Relaxed structures from a DFT study of Al(C2H5)2 adsorbed on Al/Sc-terminated Al3Sc(111)

They can include metastable forms and reference structures, such as a clean host or a free molecule. Learned potentials proposed many of the starting structures, and made any amorphous part.

A slab (Al49C4H10Sc16), relaxed in rev-vdW-DF2 with the first 32 atoms held:
79
Lattice="11.5808 0 0 -5.7904 10.0292 0 0 0 25" pbc="T T F"
Sc 0 0 6
Al 2.895 0 6
Sc 5.79 0 6
Al 8.686 0 6
Al -1.448 2.507 6
Al 1.448 2.507 6
Al 4.343 2.507 6
Al 7.238 2.507 6
Sc -2.895 5.015 6
Al 0 5.015 6
Sc 2.895 5.015 6
Al 5.79 5.015 6
Al -4.343 7.522 6
Al -1.448 7.522 6
Al 1.448 7.522 6
Al 4.343 7.522 6
Al 1.448 0.836 8.364
Al 4.343 0.836 8.364
Al 7.238 0.836 8.364
Al 10.133 0.836 8.364
Sc 0 3.343 8.364
Al 2.895 3.343 8.364
Sc 5.79 3.343 8.364
Al 8.686 3.343 8.364
Al -1.448 5.85 8.364
Al 1.448 5.85 8.364
Al 4.343 5.85 8.364
Al 7.238 5.85 8.364
Sc -2.895 8.358 8.364
Al 0 8.358 8.364
Sc 2.895 8.358 8.364
Al 5.79 8.358 8.364
Sc 2.892 1.676 10.713
Sc 8.688 1.674 10.709
Sc 0 6.683 10.709
Sc 5.783 6.69 10.712
Al -4.335 9.177 10.747
Al -0.001 1.704 10.764
Al 5.789 1.7 10.81
Al -1.421 4.165 10.761
Al 1.42 4.165 10.765
Al 4.363 4.179 10.752
Al 7.209 4.165 10.767
Al -2.898 6.722 10.768
Al 2.888 6.729 10.774
Al -1.469 9.182 10.802
Al 1.446 9.195 10.789
Al 4.305 9.179 10.773
Sc 0.005 -0.001 13.059
Sc -2.888 5.012 13.052
Sc 2.898 5.015 13.057
Sc 5.783 0.007 13.213
Al 1.443 2.514 13.209
Al 7.262 2.54 13.236
Al 4.381 2.57 13.195
Al 0.001 4.985 13.249
Al 5.796 5.002 13.23
Al -4.328 7.523 13.23
Al -1.462 7.489 13.235
Al 1.484 7.517 13.208
Al -2.927 9.959 13.153
Al 2.925 9.999 13.2
Al -1.419 2.523 13.252
Al 4.333 7.529 13.267
Al 4.146 0.891 15.33
H 0.898 9.706 15.274
C 0.05 9.995 15.942
H 1.079 0.404 16.149
H -0.705 7.954 16.222
H 6.299 0.765 16.557
H 2.537 2.412 16.625
C 2.918 1.394 16.81
C -0.292 8.78 16.823
C 1.742 0.429 17.031
H -3.714 9.424 17.206
H 0.596 8.393 17.35
H -1.042 9.032 17.59
H 3.532 1.459 17.727
H 1.123 0.727 17.894

A slab (Al49C4H10Sc16), relaxed in rev-vdW-DF2 with the first 32 atoms held:
79
Lattice="11.5808 0 0 -5.7904 10.0292 0 0 0 25" pbc="T T F"
Sc 0 0 6
Al 2.895 0 6
Sc 5.79 0 6
Al 8.686 0 6
Al -1.448 2.507 6
Al 1.448 2.507 6
Al 4.343 2.507 6
Al 7.238 2.507 6
Sc -2.895 5.015 6
Al 0 5.015 6
Sc 2.895 5.015 6
Al 5.79 5.015 6
Al -4.343 7.522 6
Al -1.448 7.522 6
Al 1.448 7.522 6
Al 4.343 7.522 6
Al 1.448 0.836 8.364
Al 4.343 0.836 8.364
Al 7.238 0.836 8.364
Al 10.133 0.836 8.364
Sc 0 3.343 8.364
Al 2.895 3.343 8.364
Sc 5.79 3.343 8.364
Al 8.686 3.343 8.364
Al -1.448 5.85 8.364
Al 1.448 5.85 8.364
Al 4.343 5.85 8.364
Al 7.238 5.85 8.364
Sc -2.895 8.358 8.364
Al 0 8.358 8.364
Sc 2.895 8.358 8.364
Al 5.79 8.358 8.364
Sc 2.89 1.679 10.711
Sc 8.682 1.673 10.711
Sc -0.001 6.686 10.718
Sc 5.783 6.688 10.714
Al -0.006 1.718 10.774
Al 5.787 1.714 10.768
Al -1.447 4.177 10.78
Al 1.415 4.164 10.769
Al 4.365 4.167 10.765
Al 7.223 4.175 10.786
Al -2.899 6.721 10.806
Al 2.893 6.721 10.77
Al -4.323 9.191 10.758
Al -1.479 9.189 10.761
Al 1.468 9.18 10.759
Al 4.311 9.178 10.765
Sc 5.79 0.002 13.055
Sc 11.577 0.001 13.059
Sc 2.892 5.012 13.059
Al -1.407 2.504 13.2
Al 4.352 2.519 13.245
Al 7.194 2.493 13.199
Sc -2.898 5.025 13.203
Al 0.021 4.965 13.198
Al 5.758 4.974 13.207
Al -1.361 7.526 13.216
Al 1.479 7.546 13.229
Al 4.315 7.534 13.244
Al 7.159 7.53 13.186
Al -2.904 9.994 13.201
Al 1.441 2.509 13.264
Al 2.888 10.014 13.251
H 8.532 4.063 15.243
Al -2.913 6.882 15.322
C 8.676 4.943 15.918
H -0.752 4.638 16.202
H -2.872 9.188 16.436
H 7.751 4.914 16.527
C -1.677 4.659 16.8
C -3.064 8.171 16.818
H 6.328 8.351 16.808
H -1.758 3.687 17.315
H -2.259 7.961 17.545
C -4.436 8.111 17.51
H -1.546 5.43 17.576
H 6.933 7.11 17.919
H -4.507 8.824 18.348

A slab (Al49C4H10Sc16), relaxed in rev-vdW-DF2 with the first 32 atoms held:
79
Lattice="11.5808 0 0 -5.7904 10.0292 0 0 0 25" pbc="T T F"
Sc 0 0 6
Al 2.895 0 6
Sc 5.79 0 6
Al 8.686 0 6
Al -1.448 2.507 6
Al 1.448 2.507 6
Al 4.343 2.507 6
Al 7.238 2.507 6
Sc -2.895 5.015 6
Al 0 5.015 6
Sc 2.895 5.015 6
Al 5.79 5.015 6
Al -4.343 7.522 6
Al -1.448 7.522 6
Al 1.448 7.522 6
Al 4.343 7.522 6
Al 1.448 0.836 8.364
Al 4.343 0.836 8.364
Al 7.238 0.836 8.364
Al 10.133 0.836 8.364
Sc 0 3.343 8.364
Al 2.895 3.343 8.364
Sc 5.79 3.343 8.364
Al 8.686 3.343 8.364
Al -1.448 5.85 8.364
Al 1.448 5.85 8.364
Al 4.343 5.85 8.364
Al 7.238 5.85 8.364
Sc -2.895 8.358 8.364
Al 0 8.358 8.364
Sc 2.895 8.358 8.364
Al 5.79 8.358 8.364
Sc 2.892 1.673 10.712
Sc 8.681 1.676 10.718
Sc -0.009 6.686 10.71
Sc 5.789 6.687 10.72
Al -0.004 1.685 10.786
Al 5.788 1.707 10.764
Al -1.426 4.164 10.766
Al 1.409 4.159 10.767
Al 4.365 4.167 10.759
Al 7.207 4.163 10.769
Al -2.9 6.722 10.77
Al 2.884 6.714 10.758
Al -4.343 9.193 10.78
Al -1.491 9.175 10.772
Al 1.458 9.18 10.752
Al 4.308 9.177 10.811
Sc 5.788 0.001 13.055
Sc -2.895 5.018 13.059
Sc 2.893 5.013 13.051
Al 8.637 0.064 13.199
Al 7.212 2.525 13.245
Al -1.428 2.555 13.207
Al 1.437 2.555 13.196
Al -0.006 5.001 13.246
Al 5.784 4.975 13.232
Al 4.378 7.447 13.229
Al -4.29 7.526 13.198
Al 1.479 7.547 13.176
Al -2.868 9.993 13.195
Sc 5.781 10.026 13.208
Al 4.352 2.52 13.252
Al -1.454 7.525 13.262
H 0.785 0.587 15.219
Al 4.161 9.135 15.338
C 0.088 0.039 15.9
H 1.567 7.262 16.171
H -4.413 8.317 16.189
H 1.057 8.945 16.364
H -0.327 0.865 16.509
C 1.675 8.151 16.815
C -4.851 9.137 16.78
C 3.138 8.579 16.947
H -4.018 9.678 17.26
H 3.725 7.768 17.417
H 6.132 8.679 17.584
H 3.221 9.437 17.64
H 1.228 7.901 17.791

A slab (Al49C4H10Sc16), relaxed in rev-vdW-DF2 with the first 32 atoms held:
79
Lattice="11.5808 0 0 -5.7904 10.0292 0 0 0 25" pbc="T T F"
Sc 0 0 6
Al 2.895 0 6
Sc 5.79 0 6
Al 8.686 0 6
Al -1.448 2.507 6
Al 1.448 2.507 6
Al 4.343 2.507 6
Al 7.238 2.507 6
Sc -2.895 5.015 6
Al 0 5.015 6
Sc 2.895 5.015 6
Al 5.79 5.015 6
Al -4.343 7.522 6
Al -1.448 7.522 6
Al 1.448 7.522 6
Al 4.343 7.522 6
Al 1.448 0.836 8.364
Al 4.343 0.836 8.364
Al 7.238 0.836 8.364
Al 10.133 0.836 8.364
Sc 0 3.343 8.364
Al 2.895 3.343 8.364
Sc 5.79 3.343 8.364
Al 8.686 3.343 8.364
Al -1.448 5.85 8.364
Al 1.448 5.85 8.364
Al 4.343 5.85 8.364
Al 7.238 5.85 8.364
Sc -2.895 8.358 8.364
Al 0 8.358 8.364
Sc 2.895 8.358 8.364
Al 5.79 8.358 8.364
Sc 2.891 1.673 10.711
Sc 8.681 1.68 10.71
Sc -0.008 6.687 10.709
Sc 5.79 6.686 10.718
Al -0.002 1.716 10.771
Al 5.785 1.717 10.775
Al -1.426 4.167 10.763
Al 1.434 4.174 10.787
Al 4.343 4.178 10.784
Al 7.204 4.164 10.772
Al -2.898 6.721 10.77
Al 2.892 6.721 10.805
Al -4.322 9.181 10.76
Al -1.479 9.179 10.766
Al 1.467 9.192 10.757
Al 4.311 9.188 10.762
Sc 0.003 0.004 13.056
Sc 5.789 0.001 13.065
Sc 8.684 5.012 13.058
Al -1.437 2.518 13.246
Al 1.409 2.499 13.213
Al 4.383 2.502 13.198
Al -0.031 4.975 13.198
Sc 2.894 5.031 13.212
Al 5.814 4.968 13.206
Al -4.311 7.546 13.23
Al -1.475 7.533 13.24
Al 1.367 7.528 13.164
Al 4.429 7.528 13.216
Al 2.892 9.996 13.196
Al 7.233 2.51 13.265
Al -2.901 10.014 13.252
H 3.078 4.1 15.272
Al 2.838 6.918 15.316
C 2.886 4.984 15.929
H 1.106 9.533 16.072
H 0.746 4.58 16.174
H 3.798 5.003 16.556
H 3.493 8.98 16.684
C 1.652 4.673 16.793
C 2.699 8.223 16.808
C 1.338 8.919 16.961
H 0.512 8.2 17.077
H 1.768 3.73 17.352
H 1.461 5.469 17.531
H 2.947 7.673 17.734
H 1.315 9.594 17.833

A slab (Al49C4H10Sc16), relaxed in rev-vdW-DF2 with the first 32 atoms held:
79
Lattice="11.5808 0 0 -5.7904 10.0292 0 0 0 25" pbc="T T F"
Sc 0 0 6
Al 2.895 0 6
Sc 5.79 0 6
Al 8.686 0 6
Al -1.448 2.507 6
Al 1.448 2.507 6
Al 4.343 2.507 6
Al 7.238 2.507 6
Sc -2.895 5.015 6
Al 0 5.015 6
Sc 2.895 5.015 6
Al 5.79 5.015 6
Al -4.343 7.522 6
Al -1.448 7.522 6
Al 1.448 7.522 6
Al 4.343 7.522 6
Al 1.448 0.836 8.364
Al 4.343 0.836 8.364
Al 7.238 0.836 8.364
Al 10.133 0.836 8.364
Sc 0 3.343 8.364
Al 2.895 3.343 8.364
Sc 5.79 3.343 8.364
Al 8.686 3.343 8.364
Al -1.448 5.85 8.364
Al 1.448 5.85 8.364
Al 4.343 5.85 8.364
Al 7.238 5.85 8.364
Sc -2.895 8.358 8.364
Al 0 8.358 8.364
Sc 2.895 8.358 8.364
Al 5.79 8.358 8.364
Sc 2.892 1.674 10.711
Sc 8.681 1.675 10.718
Sc -0.01 6.686 10.71
Sc 5.793 6.685 10.708
Al -0.004 1.685 10.789
Al 5.788 1.705 10.765
Al -1.426 4.164 10.766
Al 1.408 4.16 10.771
Al 4.364 4.167 10.76
Al 7.207 4.162 10.77
Al -2.899 6.722 10.769
Al 2.883 6.713 10.757
Al -4.341 9.194 10.783
Al -1.492 9.176 10.775
Al 1.461 9.177 10.762
Al 4.311 9.179 10.805
Sc 5.784 0.003 13.061
Sc -2.896 5.02 13.058
Sc 2.893 5.016 13.059
Al 8.636 0.066 13.206
Al 1.438 2.55 13.208
Al 7.21 2.527 13.244
Al -1.428 2.558 13.205
Al -0.005 5.003 13.247
Al 5.786 4.979 13.226
Al 4.383 7.446 13.174
Al -4.294 7.526 13.199
Al 1.47 7.548 13.197
Al -2.878 9.998 13.205
Sc 5.773 10.025 13.212
Al 4.351 2.524 13.252
Al -1.455 7.527 13.263
H 0.704 0.604 15.275
Al 4.161 9.041 15.317
C 0.027 0.006 15.934
H 2.893 6.179 16.084
H -4.37 8.361 16.186
H -0.436 0.795 16.558
H 2.044 8.49 16.649
C 3.107 8.238 16.799
C -4.886 9.116 16.801
C 3.262 6.719 16.974
H 4.314 6.42 17.113
H -4.113 9.681 17.347
H 6.098 8.572 17.551
H 3.416 8.757 17.725
H 2.693 6.343 17.84
